Relaxed structures from a DFT study of As on N's site in ScAl7N8 (Cm)

They can include metastable forms and reference structures, such as a clean host or a free molecule. Learned potentials proposed many of the starting structures, and made any amorphous part.

A periodic cell (Al28AsN31Sc4), relaxed in r2SCAN:
64
Lattice="-5.0116 6.3218 5.4805 5.0116 6.3218 -5.4805 -5.0257 6.3218 -5.484" pbc="T T T"
Al 0.051 11.03 -8.157
N -0.623 9.454 -7.393
Al -2.508 9.438 -7.283
Al -2.442 12.643 -7.333
N -0.535 12.643 -7.319
As 1.932 6.32 -5.474
Sc 0.037 9.414 -5.467
Al -4.976 9.518 -5.473
N -3.064 9.477 -5.484
N 2.111 9.562 -5.472
Sc -4.98 12.642 -5.491
N -2.915 12.642 -5.503
Al -4.976 15.766 -5.473
N -3.064 15.807 -5.483
Al -0.444 6.319 -5.448
Al -2.45 11.04 -4.612
Al -2.45 14.244 -4.611
Al -2.597 7.916 -4.5
N -5.6 10.994 -4.503
N -0.572 11.124 -4.541
N -5.599 14.29 -4.503
N -0.739 7.847 -4.44
N -5.498 8.06 -4.447
Al 2.686 8.171 -4.382
N -5.497 17.225 -4.447
N -3.07 11.016 -2.822
Al 0.056 11.048 -2.781
N -3.07 14.268 -2.822
N -3.086 4.726 -2.671
N 1.942 4.695 -2.663
Al 0.016 4.751 -2.736
Al -4.96 7.933 -2.678
N -3.086 7.914 -2.671
Al 0.016 7.889 -2.736
N 1.941 7.946 -2.664
Al -4.992 11.064 -2.743
Al -4.992 14.22 -2.743
Al -2.391 12.642 -2.158
N -0.532 12.642 -2.041
N -0.606 6.32 -1.932
N -5.634 9.509 -1.912
Al -7.555 12.642 -1.864
N -5.658 12.642 -1.873
Al -2.426 3.15 -1.824
N -0.522 3.145 -1.827
Al -2.494 6.32 -1.827
Al -7.519 9.524 -1.802
Al -2.425 9.49 -1.825
N -0.521 9.495 -1.827
Al -4.989 6.32 0.008
N -3.042 6.32 0.011
N -2.901 9.4 0.008
Sc -4.975 9.548 0.014
N -8.009 12.642 -0.003
Sc -0.153 12.643 -0.007
Al -2.448 4.783 0.933
N -5.583 7.838 0.939
Al -2.448 7.857 0.933
Al -7.608 11.046 0.98
N -5.75 11.114 1.041
Al -2.325 10.791 1.099
N -3.071 4.739 2.731
Al -4.955 7.914 2.699
N -3.071 7.9 2.731

A periodic cell (Al28AsN31Sc4, charge +2, atomic moments summing to 1.3 μB), relaxed in r2SCAN:
64
Lattice="-5.0116 6.3218 5.4805 5.0116 6.3218 -5.4805 -5.0257 6.3218 -5.484" pbc="T T T"
Al 0.058 11.046 -8.151
N -0.633 9.467 -7.409
Al -2.514 9.434 -7.276
Al -2.435 12.642 -7.3
N -0.528 12.642 -7.307
Sc 0.022 9.442 -5.481
Al -4.979 9.509 -5.484
N -3.061 9.47 -5.474
N 2.106 9.49 -5.474
Sc -5.004 12.642 -5.482
N -2.935 12.642 -5.489
Al -4.979 15.775 -5.484
N -3.06 15.814 -5.474
Al -2.459 11.046 -4.614
Al -2.459 14.238 -4.614
N -5.496 8.004 -4.47
Al -2.559 7.963 -4.471
N -5.619 10.967 -4.513
N -0.581 11.133 -4.527
N -5.619 14.317 -4.513
N -5.496 17.281 -4.47
N -0.674 7.84 -4.45
Al 2.723 8.198 -4.304
Al -4.998 11.044 -2.761
N -3.08 11.01 -2.82
Al 0.034 11.043 -2.773
Al -4.998 14.24 -2.761
N -3.08 14.274 -2.82
N -3.074 4.722 -2.672
Al 0.031 4.756 -2.718
Al -4.954 7.916 -2.671
N -3.074 7.919 -2.672
Al 0.031 7.884 -2.718
N 1.948 4.708 -2.647
N 1.948 7.933 -2.647
Al -2.42 12.642 -2.222
N -0.576 12.642 -1.98
N -0.603 6.32 -1.932
N -5.643 9.495 -1.929
Al -7.542 12.642 -1.945
N -5.641 12.642 -1.9
Al -2.417 3.141 -1.832
N -0.52 3.149 -1.828
Al -2.483 6.32 -1.825
Al -7.525 9.528 -1.795
Al -2.416 9.5 -1.832
N -0.519 9.492 -1.828
Al -4.99 6.32 0.017
N -3.041 6.32 0.008
Sc -4.989 9.52 0
N -2.906 9.472 0.006
Sc -10.002 12.642 -0.023
N -7.846 12.642 -0.012
Al -5.764 12.642 -0.005
As -3.172 12.641 -0.019
Al -2.46 4.768 0.927
Al -2.46 7.873 0.927
N -5.593 7.829 0.953
Al -7.57 10.999 1.009
N -5.686 11.121 1.031
Al -2.288 10.764 1.177
N -3.088 4.737 2.725
Al -4.977 7.919 2.708
N -3.088 7.903 2.725

A periodic cell (Al28AsN31Sc4, charge +4), relaxed in r2SCAN:
64
Lattice="-5.0116 6.3218 5.4805 5.0116 6.3218 -5.4805 -5.0257 6.3218 -5.484" pbc="T T T"
Al 0.043 11.021 -8.162
N -0.627 9.442 -7.416
Al -2.504 9.457 -7.334
N -0.514 12.597 -7.283
Al -2.422 12.651 -7.28
Al -2.608 15.886 -7.167
Al -4.912 9.541 -5.587
N -2.813 6.352 -5.469
Sc -0.045 9.419 -5.489
N -2.979 9.513 -5.502
Sc -5.04 12.594 -5.463
N -2.967 12.619 -5.476
Al -5.015 15.754 -5.47
N 2.158 9.228 -5.445
N -3.104 15.827 -5.404
As 1.757 7.189 -5.298
N 0.029 7.551 -4.587
Al -2.439 11.077 -4.572
Al -2.478 14.215 -4.612
N -5.14 8.002 -4.453
Al -3.094 7.967 -4.494
N -5.717 10.842 -4.527
N -0.559 11.111 -4.512
N -5.653 14.288 -4.528
N -5.56 17.28 -4.482
Al 3.199 8.581 -3.9
Al 0.038 4.76 -2.774
Al -5.026 11.008 -2.781
N -3.114 11.021 -2.77
Al -5.013 14.221 -2.781
N -3.105 14.281 -2.842
N 1.944 4.755 -2.704
Al 0.163 7.846 -2.69
Al -0.012 11.052 -2.749
N -3.081 4.71 -2.636
N -2.981 7.903 -2.648
Al -4.835 7.823 -2.549
N 2.032 7.973 -2.541
N -5.735 9.411 -2.058
Al -2.551 12.677 -2.118
N -0.69 12.643 -1.951
Al -7.542 12.666 -1.978
Al -2.401 3.11 -1.871
N -0.512 3.156 -1.863
N -0.567 6.309 -1.938
N -0.497 9.458 -1.854
N -5.651 12.596 -1.927
Al -2.431 6.294 -1.818
Al -2.385 9.501 -1.829
Sc -5.036 9.499 -0.06
Al -5.843 12.568 -0.056
Sc 0.006 12.577 -0.054
Al -4.995 6.301 0.029
N -3.048 6.301 0.001
N -2.95 9.514 -0.019
N -5.601 7.822 0.929
Al -2.493 7.896 0.912
Al -2.537 4.79 0.957
N -5.699 11.079 0.988
Al -2.344 10.816 1.122
Al -7.566 10.979 1.06
Al -5.015 7.899 2.693
N -3.12 7.91 2.716
N -3.13 4.747 2.753

A periodic cell (Al28AsN31Sc4, charge +4, atomic moments summing to 1.2 μB), relaxed in r2SCAN:
64
Lattice="-5.0116 6.3218 5.4805 5.0116 6.3218 -5.4805 -5.0257 6.3218 -5.484" pbc="T T T"
Al 0.031 11.016 -8.168
N -0.613 9.442 -7.399
Al -2.482 9.45 -7.325
Al -2.417 12.631 -7.284
N -0.522 12.597 -7.286
Al -2.609 15.871 -7.194
Al -4.891 9.564 -5.604
N -2.814 6.348 -5.466
Sc 0.035 9.428 -5.478
N -2.978 9.514 -5.502
N -2.97 12.633 -5.478
Al -5.036 15.751 -5.468
N 2.143 9.509 -5.425
N -3.119 15.802 -5.424
As 1.751 6.9 -5.077
N 0.048 7.517 -4.603
Al -2.431 11.077 -4.581
Al -2.488 14.212 -4.573
N -5.173 8.012 -4.488
Al -3.106 7.971 -4.505
N -5.691 10.858 -4.509
N -0.562 11.118 -4.517
N -5.638 14.285 -4.506
N -5.595 17.28 -4.488
Al 0.025 4.74 -2.768
Al -5.008 11.018 -2.769
N -3.096 11.016 -2.766
Al 0.011 11.045 -2.765
Al -5.009 14.217 -2.752
N -3.1 14.26 -2.756
N -3.095 4.714 -2.656
N 1.936 4.732 -2.684
Al 0.146 7.833 -2.704
N -3.013 7.906 -2.667
N 2.052 7.936 -2.662
Al -4.885 7.822 -2.586
N -5.747 9.418 -2.067
Al -2.485 12.645 -2.126
N -0.65 12.629 -1.956
Al -7.535 12.662 -1.97
N -0.52 3.152 -1.857
N -0.579 6.306 -1.95
N -0.487 9.443 -1.87
N -5.63 12.594 -1.898
Al -2.416 3.146 -1.802
Al -2.454 6.303 -1.834
Al -2.388 9.483 -1.834
Sc -5.038 9.476 -0.068
Sc 0.015 12.567 -0.055
Al -4.995 6.311 0.027
Sc -0.017 6.28 0.015
N -3.05 6.361 -0.013
N -2.951 9.488 -0.028
Al -5.856 12.536 -0.041
Al -2.541 4.851 0.916
N -5.617 7.819 0.946
Al -2.484 7.909 0.916
N -5.713 11.044 0.992
Al -2.401 10.825 1.098
Al -7.574 10.957 1.055
Al -1.811 2.436 1.472
N -3.11 4.748 2.744
Al -5.004 7.906 2.701
N -3.107 7.908 2.722

A periodic cell (Al28AsN31Sc4, charge -2), relaxed in r2SCAN:
64
Lattice="-5.0116 6.3218 5.4805 5.0116 6.3218 -5.4805 -5.0257 6.3218 -5.484" pbc="T T T"
Al 0.079 10.996 -8.133
N -0.594 9.433 -7.37
Al -2.473 9.423 -7.253
Al -2.37 12.585 -7.253
N -0.482 12.598 -7.29
N 2.281 9.663 -5.594
Sc -4.957 12.678 -5.557
Al -0.447 6.321 -5.465
Sc 4.776 6.343 -5.485
N -3.14 9.474 -5.488
Al -4.969 15.778 -5.457
N -3.054 15.809 -5.451
As 1.936 6.368 -5.45
N -2.903 12.6 -5.449
Sc 0.168 9.342 -5.325
Al -2.445 10.995 -4.595
N -0.572 11.112 -4.558
Al -2.431 14.222 -4.618
N -0.905 7.774 -4.499
Al -2.692 7.898 -4.526
N -5.553 11.052 -4.508
N -5.568 14.29 -4.492
N -5.597 8.083 -4.43
N -5.498 17.235 -4.421
Al 2.486 8.302 -4.278
Al 0.174 8.031 -2.927
Al 0.043 4.782 -2.76
Al 0.119 10.932 -2.826
N -3.057 11 -2.799
N -3.041 14.257 -2.828
N -3.06 4.749 -2.713
Al -5.023 7.926 -2.675
N -3.14 7.922 -2.67
Al -4.972 11.078 -2.747
Al -4.971 14.224 -2.723
N 1.971 4.685 -2.641
N 2.121 7.868 -2.447
Al -2.359 12.624 -2.161
N -0.5 12.596 -2.072
N -0.556 6.379 -2.011
N -0.482 3.143 -1.894
Al -2.378 3.177 -1.889
Al -2.449 6.349 -1.869
N -5.597 9.54 -1.891
Al -7.557 12.64 -1.855
N -5.654 12.643 -1.879
Al -7.477 9.52 -1.76
Al -2.415 9.469 -1.815
N -0.532 9.491 -1.767
Al -0.044 3.203 -0.001
Al -4.947 6.288 0.014
N -2.999 6.351 -0.001
N -2.886 9.414 0.035
Sc -4.951 9.539 0.024
N -8.109 12.613 -0.033
Al -2.399 4.809 0.914
N -5.562 7.817 0.924
Al -2.412 7.869 0.945
Al -7.613 11.068 0.956
N -5.746 11.107 1.012
Al -2.32 10.816 1.118
N -3.001 4.74 2.736
Al -4.932 7.886 2.685
N -3.05 7.896 2.732

A periodic cell (Al28AsN31Sc4, charge -2, atomic moments summing to 1 μB), relaxed in r2SCAN:
64
Lattice="-5.0116 6.3218 5.4805 5.0116 6.3218 -5.4805 -5.0257 6.3218 -5.484" pbc="T T T"
Al 0.08 11.002 -8.111
N -0.595 9.432 -7.354
Al -2.472 9.434 -7.272
Al -2.4 12.62 -7.308
N -0.502 12.628 -7.298
As 1.9 6.361 -5.479
Al -5.004 9.517 -5.472
N -3.094 9.478 -5.492
N 2.229 9.606 -5.527
N -2.896 12.632 -5.488
Sc -4.954 12.664 -5.517
N -3.053 15.802 -5.475
Al -0.477 6.32 -5.449
Sc 0.116 9.343 -5.358
Al -4.966 15.773 -5.444
Al -2.435 11.019 -4.615
N -0.572 11.122 -4.574
Al -2.421 14.24 -4.617
Al -2.681 7.887 -4.519
N -5.559 11.03 -4.506
N -5.574 14.279 -4.486
N -0.863 7.789 -4.439
N -5.498 8.091 -4.409
Al 2.667 8.223 -4.357
N -5.461 17.194 -4.377
Al 0.086 7.973 -2.828
N -3.061 11.008 -2.824
Al 0.098 10.971 -2.831
N -3.046 14.263 -2.833
N -3.058 4.739 -2.669
N 1.966 4.695 -2.666
Al 0.035 4.771 -2.746
Al -4.97 7.937 -2.663
N -3.101 7.925 -2.65
Al -4.976 11.073 -2.737
Al -4.974 14.222 -2.715
N 2.029 7.908 -2.591
Al -2.349 12.626 -2.179
N -0.498 12.616 -2.129
N -0.565 6.357 -1.961
N -0.488 3.146 -1.859
N -5.615 9.528 -1.895
Al -7.569 12.639 -1.851
N -5.663 12.639 -1.874
Al -2.388 3.155 -1.847
Al -2.455 6.34 -1.841
Al -7.493 9.522 -1.792
Al -2.406 9.497 -1.807
N -0.518 9.494 -1.775
Sc -0.313 12.623 -0.053
Al -4.962 6.31 0.014
N -3.009 6.336 0.011
N -2.88 9.41 0.024
Sc -4.952 9.581 0.021
N -8.061 12.619 -0.03
Al -2.407 4.792 0.925
N -5.556 7.846 0.915
Al -2.419 7.87 0.942
Al -7.639 11.067 0.968
N -5.773 11.114 1.047
Al -2.282 10.809 1.088
N -3.026 4.738 2.725
Al -4.93 7.908 2.678
N -3.049 7.904 2.728

A periodic cell (Al28AsN31Sc4, charge -4), relaxed in r2SCAN:
64
Lattice="-5.0116 6.3218 5.4805 5.0116 6.3218 -5.4805 -5.0257 6.3218 -5.484" pbc="T T T"
Al 0.003 11.001 -8.128
N -0.557 9.393 -7.353
N -0.425 12.643 -7.254
Al -2.43 9.428 -7.196
Al -2.293 12.643 -7.163
N 2.284 9.652 -5.572
Sc 4.66 6.32 -5.466
N -3.153 9.473 -5.455
N -3.153 15.811 -5.455
As 1.892 6.319 -5.44
N -2.88 12.642 -5.381
Sc 0.182 9.335 -5.341
Al -2.725 7.878 -4.553
Al -2.43 11.008 -4.6
N -0.543 11.115 -4.565
Al -2.43 14.277 -4.6
N -0.936 7.798 -4.547
N -5.533 11.058 -4.51
N -5.533 14.227 -4.51
N -5.61 8.077 -4.403
N -5.609 17.207 -4.403
Al 2.476 8.275 -4.247
Al 0.192 4.667 -2.955
Al 0.192 7.974 -2.956
N -3.039 11.01 -2.812
Al 0.112 10.987 -2.815
N -3.039 14.275 -2.811
N -3.127 4.742 -2.712
N -3.127 7.9 -2.712
Al -4.963 11.078 -2.739
Al -4.964 14.207 -2.738
Al -5.008 7.962 -2.647
N 2.157 4.754 -2.403
N 2.156 7.888 -2.404
Al -2.355 12.642 -2.17
N -0.518 6.321 -2.089
N -0.499 12.642 -2.087
Al -2.382 3.203 -1.881
N -0.499 3.151 -1.851
Al -2.422 6.321 -1.916
Al -2.382 9.439 -1.881
N -0.499 9.49 -1.851
N -5.57 9.571 -1.874
Al -7.584 12.642 -1.852
N -5.674 12.642 -1.897
Al -7.442 9.535 -1.716
Sc 0.105 6.321 -0.143
N -2.728 9.311 -0.091
N -8.231 12.642 -0.061
Al -0.058 3.194 0.007
Al -4.911 6.321 0.03
N -2.968 6.321 -0.008
Al -0.057 9.447 0.007
Al -5.506 12.642 -0.003
Sc -4.83 9.628 0.138
Al -2.373 4.799 0.919
N -5.554 7.848 0.916
Al -2.373 7.843 0.92
Al -7.736 11.085 0.928
N -5.946 11.165 0.934
Al -2.536 10.687 1.234
N -3.01 4.737 2.731
N -3.01 7.905 2.732
Al -4.899 7.975 2.666

A periodic cell (Al28AsN31Sc4, charge -4, atomic moments summing to 1 μB), relaxed in r2SCAN:
64
Lattice="-5.0116 6.3218 5.4805 5.0116 6.3218 -5.4805 -5.0257 6.3218 -5.484" pbc="T T T"
Al -0.015 11.009 -8.118
N -0.574 9.396 -7.336
N -0.468 12.673 -7.266
Al -2.445 9.436 -7.213
Al -2.344 12.679 -7.219
Al -5.029 9.51 -5.46
N -3.114 9.476 -5.453
N 2.221 9.6 -5.514
N -3.17 15.803 -5.487
Sc 0.122 9.339 -5.356
N -2.897 12.673 -5.424
Al -2.438 11.037 -4.619
N -0.563 11.128 -4.583
Al -2.443 14.293 -4.603
N -0.896 7.793 -4.484
Al -2.717 7.869 -4.539
N -5.553 11.039 -4.502
N -5.555 14.223 -4.499
N -5.523 8.093 -4.378
Al 2.637 8.191 -4.355
N -5.609 17.177 -4.373
Al 0.175 4.645 -2.94
Al 0.098 7.93 -2.87
N -3.054 11.022 -2.83
Al 0.088 11.014 -2.831
N -3.058 14.281 -2.817
N -3.145 4.729 -2.676
N -3.101 7.899 -2.691
Al -4.981 11.074 -2.723
Al -4.98 14.207 -2.728
N 2.045 7.918 -2.563
Al -4.969 7.973 -2.636
N 2.133 4.763 -2.416
Al -2.351 12.654 -2.174
N -0.498 12.659 -2.145
N -0.54 6.302 -2.045
Al -2.439 6.307 -1.891
Al -2.391 9.464 -1.876
N -0.506 9.495 -1.861
N -5.608 9.556 -1.879
Al -7.603 12.644 -1.851
N -5.694 12.643 -1.887
Al -2.4 3.18 -1.844
N -0.516 3.154 -1.81
Al -7.482 9.534 -1.763
Sc 0.08 6.31 -0.105
N -2.738 9.313 -0.095
N -8.189 12.652 -0.06
Al -4.943 6.34 0.024
N -2.992 6.306 0
Al -0.076 9.448 0.018
Al -5.535 12.621 0.014
As -3.15 12.609 0.016
Sc -0.417 12.625 -0.041
Sc -4.858 9.658 0.135
Al -2.395 4.78 0.93
Al -2.396 7.843 0.919
N -5.575 7.867 0.904
Al -7.775 11.081 0.934
N -5.983 11.159 0.984
Al -2.527 10.683 1.218
N -3.039 4.739 2.72
N -3.017 7.912 2.729
Al -4.906 8.005 2.65

A periodic cell (Al28AsN31Sc4, charge -3, atomic moments summing to 0.5 μB), relaxed in r2SCAN:
64
Lattice="-5.0116 6.3218 5.4805 5.0116 6.3218 -5.4805 -5.0257 6.3218 -5.484" pbc="T T T"
Al 0.046 10.999 -8.133
N -0.582 9.416 -7.371
N -0.457 12.615 -7.272
Al -2.457 9.426 -7.233
Al -2.336 12.608 -7.214
N 2.279 9.653 -5.581
Al -0.481 6.333 -5.475
Sc 4.725 6.337 -5.475
N -3.15 9.478 -5.477
Al -5.017 15.772 -5.471
As 1.902 6.341 -5.441
N -2.892 12.615 -5.421
N -3.1 15.813 -5.448
Sc 0.168 9.343 -5.345
Al -2.437 11 -4.596
N -0.555 11.11 -4.557
Al -2.433 14.245 -4.61
N -0.923 7.799 -4.522
Al -2.712 7.893 -4.541
N -5.544 11.053 -4.501
N -5.542 14.256 -4.505
N -5.603 8.08 -4.412
N -5.544 17.223 -4.419
Al 2.478 8.29 -4.255
Al 0.108 4.715 -2.864
Al 0.187 7.997 -2.94
N -3.045 11.003 -2.806
Al 0.115 10.966 -2.814
N -3.043 14.263 -2.817
N -3.095 4.744 -2.711
Al -5.018 7.948 -2.652
N -3.133 7.908 -2.692
Al -4.967 11.075 -2.734
Al -4.97 14.215 -2.733
N 2.051 4.72 -2.545
N 2.143 7.88 -2.419
Al -2.357 12.631 -2.168
N -0.5 12.628 -2.076
N -0.534 6.34 -2.049
N -0.497 3.148 -1.866
Al -2.384 3.189 -1.884
Al -2.433 6.333 -1.893
Al -2.394 9.449 -1.85
N -5.573 9.558 -1.865
Al -7.574 12.643 -1.857
N -5.667 12.645 -1.887
N -0.51 9.488 -1.813
Al -7.446 9.527 -1.73
Sc 0.085 6.331 -0.108
N -8.175 12.634 -0.052
Al -0.056 3.199 0.006
Al -4.932 6.301 0.022
N -2.983 6.332 -0.005
N -2.785 9.355 -0.037
Sc -4.879 9.586 0.119
Al -2.385 4.801 0.918
N -5.567 7.823 0.918
Al -2.385 7.851 0.929
Al -7.678 11.084 0.942
N -5.861 11.163 0.979
Al -2.401 10.744 1.158
N -3.006 4.735 2.735
Al -4.917 7.939 2.669
N -3.03 7.901 2.725

A periodic cell (Al28AsN31Sc4, charge -3, atomic moments summing to 1.5 μB), relaxed in r2SCAN:
64
Lattice="-5.0116 6.3218 5.4805 5.0116 6.3218 -5.4805 -5.0257 6.3218 -5.484" pbc="T T T"
Al 0.048 11.005 -8.117
N -0.582 9.418 -7.351
Al -2.457 9.436 -7.251
Al -2.37 12.642 -7.269
N -0.483 12.642 -7.283
Sc -4.948 12.642 -5.553
Al -0.502 6.321 -5.457
As 1.886 6.321 -5.468
Al -5.016 9.516 -5.46
N -3.101 9.482 -5.478
N 2.23 9.602 -5.519
N -2.895 12.642 -5.462
Al -5.015 15.769 -5.46
N -3.101 15.803 -5.478
Sc 0.123 9.343 -5.36
Al -2.431 11.025 -4.613
N -0.561 11.121 -4.574
Al -2.431 14.259 -4.613
N -0.878 7.801 -4.46
Al -2.698 7.883 -4.53
N -5.551 11.034 -4.494
N -5.551 14.251 -4.495
N -5.507 8.094 -4.384
Al 2.653 8.21 -4.351
N -5.507 17.191 -4.384
Al 0.101 4.694 -2.85
Al 0.101 7.947 -2.85
N -3.048 11.015 -2.824
Al 0.1 10.996 -2.826
N -3.048 14.27 -2.824
N -3.094 4.732 -2.67
N -3.094 7.909 -2.669
Al -4.972 11.07 -2.721
Al -4.971 14.214 -2.721
N 2.047 4.728 -2.571
N 2.047 7.913 -2.571
Al -4.964 7.958 -2.636
Al -2.341 12.642 -2.176
N -0.49 12.642 -2.137
N -0.54 6.321 -2.005
Al -2.435 6.321 -1.866
N -5.594 9.544 -1.87
Al -7.582 12.643 -1.853
N -5.673 12.642 -1.878
N -0.502 3.149 -1.822
Al -2.39 3.165 -1.843
Al -7.469 9.527 -1.771
Al -2.39 9.476 -1.842
N -0.502 9.492 -1.822
Al -4.948 6.32 0.018
N -2.993 6.32 0.005
N -2.783 9.361 -0.038
N -8.124 12.642 -0.048
Sc -0.356 12.642 -0.049
Sc -4.89 9.62 0.121
Al -2.396 4.785 0.93
N -5.572 7.841 0.906
Al -2.395 7.856 0.929
Al -7.709 11.08 0.951
N -5.889 11.163 1.02
Al -2.359 10.753 1.129
N -3.024 4.734 2.725
N -3.024 7.907 2.725
Al -4.911 7.967 2.654

A periodic cell (Al28AsN31Sc4, charge -1, atomic moments summing to 0.5 μB), relaxed in r2SCAN:
64
Lattice="-5.0116 6.3218 5.4805 5.0116 6.3218 -5.4805 -5.0257 6.3218 -5.484" pbc="T T T"
Al 0.058 11.021 -8.138
N -0.627 9.445 -7.383
Al -2.506 9.44 -7.288
Al -2.44 12.642 -7.338
N -0.534 12.642 -7.31
Sc 0.05 9.366 -5.464
Al -4.973 9.515 -5.461
N -3.064 9.481 -5.488
N 2.132 9.56 -5.471
Sc -4.965 12.642 -5.483
N -2.901 12.642 -5.505
Al -4.972 15.77 -5.461
N -3.063 15.803 -5.488
Al -0.474 6.32 -5.445
Al -2.434 11.034 -4.618
N -0.559 11.108 -4.561
Al -2.434 14.25 -4.618
Al -2.634 7.903 -4.504
N -5.592 11.003 -4.5
N -5.592 14.281 -4.5
N -0.774 7.84 -4.417
N -5.474 8.09 -4.404
Al 2.713 8.159 -4.4
N -5.474 17.194 -4.404
N -3.067 11.015 -2.833
Al 0.061 11.042 -2.798
N -3.068 14.269 -2.833
N -3.082 4.724 -2.653
N 1.941 4.7 -2.674
Al 0.012 4.754 -2.733
Al -4.953 7.94 -2.658
N -3.082 7.916 -2.653
Al 0.012 7.886 -2.733
N 1.941 7.941 -2.675
Al -4.989 11.066 -2.731
Al -4.989 14.218 -2.732
Al -2.382 12.642 -2.169
N -0.532 12.642 -2.11
N -0.603 6.32 -1.919
N -5.637 9.516 -1.903
Al -7.576 12.642 -1.857
N -5.676 12.642 -1.876
Al -2.416 3.139 -1.819
N -0.512 3.144 -1.825
Al -2.489 6.32 -1.82
Al -7.517 9.522 -1.807
Al -2.415 9.501 -1.819
N -0.511 9.496 -1.825
Al -4.985 6.32 0.014
N -3.038 6.32 0.016
N -2.879 9.402 0.009
Sc -4.961 9.597 0.016
N -8.015 12.642 -0.014
As -3.121 12.642 -0.01
Sc -0.291 12.642 -0.049
Al -2.44 4.779 0.933
N -5.57 7.855 0.919
Al -2.44 7.861 0.933
Al -7.646 11.06 0.976
Al -2.299 10.802 1.081
N -5.786 11.122 1.064
N -3.069 4.733 2.723
Al -4.95 7.921 2.682
N -3.069 7.907 2.723

A periodic cell (Al28AsN31Sc4, charge +1, atomic moments summing to 0.6 μB), relaxed in r2SCAN:
64
Lattice="-5.0116 6.3218 5.4805 5.0116 6.3218 -5.4805 -5.0257 6.3218 -5.484" pbc="T T T"
Al 0.044 11.039 -8.161
N -0.627 9.461 -7.401
Al -2.511 9.437 -7.282
Al -2.438 12.642 -7.322
N -0.531 12.642 -7.312
Al -0.693 6.32 -5.468
As 1.912 6.32 -5.47
Sc 0.039 9.439 -5.476
Al -4.985 9.513 -5.477
N -3.064 9.471 -5.479
N 2.109 9.559 -5.474
Sc -4.993 12.642 -5.486
N -2.927 12.642 -5.5
Al -4.985 15.771 -5.476
N -3.064 15.813 -5.479
Al -2.456 11.045 -4.614
Al -2.455 14.239 -4.614
N -5.509 8.021 -4.468
Al -2.563 7.959 -4.476
N -5.606 10.982 -4.504
N -0.579 11.132 -4.528
N -5.606 14.302 -4.503
N -5.509 17.264 -4.468
N -0.688 7.848 -4.444
Al 2.676 8.182 -4.369
Al -4.988 11.048 -2.752
N -3.073 11.008 -2.824
Al 0.035 11.046 -2.77
Al -4.988 14.236 -2.752
N -3.073 14.276 -2.824
N -3.085 4.726 -2.679
N 1.948 4.697 -2.655
Al 0.032 4.753 -2.723
Al -4.968 7.923 -2.681
N -3.085 7.915 -2.679
Al 0.032 7.886 -2.723
N 1.948 7.944 -2.656
Al -2.43 12.642 -2.186
N -0.573 12.642 -1.983
N -0.606 6.32 -1.933
N -5.638 9.502 -1.921
Al -7.538 12.642 -1.922
N -5.633 12.642 -1.884
N -0.522 3.15 -1.826
Al -2.424 3.151 -1.822
Al -2.492 6.32 -1.825
Al -7.522 9.525 -1.802
Al -2.424 9.49 -1.822
N -0.521 9.49 -1.826
Al -4.986 6.32 0.014
N -3.041 6.32 0.009
N -2.903 9.403 0.007
Sc -4.972 9.523 0.005
N -7.864 12.642 -0.006
Al -2.453 4.781 0.928
Al -2.453 7.859 0.928
N -5.59 7.829 0.952
Al -7.574 11.003 1.004
N -5.7 11.114 1.036
Al -2.336 10.78 1.112
N -3.085 4.744 2.732
Al -4.976 7.916 2.71
N -3.084 7.896 2.732
Sc -5.009 6.32 5.475

A periodic cell (Al28AsN31Sc4, charge +3, atomic moments summing to 0.6 μB), relaxed in r2SCAN:
64
Lattice="-5.0116 6.3218 5.4805 5.0116 6.3218 -5.4805 -5.0257 6.3218 -5.484" pbc="T T T"
Al 0.042 11.039 -8.147
N -0.624 9.465 -7.381
Al -2.504 9.453 -7.294
Al -2.404 12.645 -7.271
N -0.514 12.625 -7.283
N -2.85 6.364 -5.461
Sc 0.076 9.411 -5.471
N -3.033 9.51 -5.492
Al -4.975 9.599 -5.537
N -2.942 12.638 -5.472
Sc -5.011 12.657 -5.485
Al -5.007 15.756 -5.493
N 2.168 9.527 -5.448
N -3.102 15.811 -5.449
As 1.696 6.595 -5.312
N 0.13 7.476 -4.63
Al -2.438 11.062 -4.589
Al -2.471 14.232 -4.591
N -5.26 8.038 -4.457
Al -3.165 7.978 -4.49
N -5.617 10.986 -4.501
N -0.563 11.099 -4.527
N -5.629 14.315 -4.501
N -5.548 17.275 -4.477
Al 2.903 8.287 -4.252
Al 0.013 4.763 -2.753
N -3.083 11.013 -2.792
Al 0.025 11.035 -2.773
N -3.099 14.275 -2.776
N 1.938 4.739 -2.676
Al 0.204 7.835 -2.718
N -3.054 7.917 -2.661
Al -4.998 11.05 -2.748
Al -5.018 14.237 -2.75
N -3.096 4.728 -2.649
Al -4.948 7.913 -2.562
N 2.089 7.959 -2.597
Al -2.494 12.64 -2.159
N -0.585 6.338 -1.964
N -0.648 12.626 -1.962
Al -7.558 12.672 -1.977
N -0.492 9.435 -1.889
N -5.638 9.51 -1.908
N -5.674 12.634 -1.908
Al -2.419 3.158 -1.815
N -0.523 3.165 -1.841
Al -2.466 6.323 -1.825
Al -2.395 9.488 -1.844
Al -7.516 9.561 -1.748
Al -4.977 6.305 0.035
N -3.032 6.337 0.009
Sc -4.983 9.511 0.022
N -2.898 9.476 -0.016
Al -5.881 12.552 -0.048
Sc -0.028 12.59 -0.042
Al -2.46 4.804 0.942
Al -2.468 7.89 0.921
N -5.606 7.811 0.96
N -5.753 11.076 1.021
Al -2.341 10.781 1.137
Al -7.607 10.964 1.051
N -3.102 4.755 2.747
Al -5.009 7.914 2.716
N -3.116 7.927 2.723
